Relaxed crystal structures

Ta4Nb2C5 (C2/m), relaxed in r2SCAN:
{"group": "C2/m", "cell": {"a": 5.46, "b": 9.441, "c": 5.452, "beta": 109.44}, "sites": [["Ta", "8j", 0.242, 0.1741, 0.247], ["Nb", "4i", 0.239, 0, 0.7603], ["C", "2a", 0, 0, 0], ["C", "4g", 0, 0.3306, 0], ["C", "4h", 0, 0.1668, 0.5]]}

Ta2Nb4C5 (C2/m), relaxed in r2SCAN:
{"group": "C2/m", "cell": {"a": 5.476, "b": 9.496, "c": 5.468, "beta": 109.95}, "sites": [["Nb", "8j", 0.2421, 0.1766, 0.2475], ["Ta", "4i", 0.2356, 0, 0.7649], ["C", "2a", 0, 0, 0], ["C", "4g", 0, 0.3354, 0], ["C", "4h", 0, 0.1622, 0.5]]}

HfTa3C2 (P-3m1), relaxed in LDA:
{"group": "P-3m1", "cell": {"a": 6.209, "c": 4.966}, "sites": [["Hf", "2d", "1/3", "2/3", 0.2707], ["Ta", "6i", 0.1663, 0.8337, 0.7548], ["C", "1a", 0, 0, 0], ["C", "3e", 0.5, 0, 0]]}
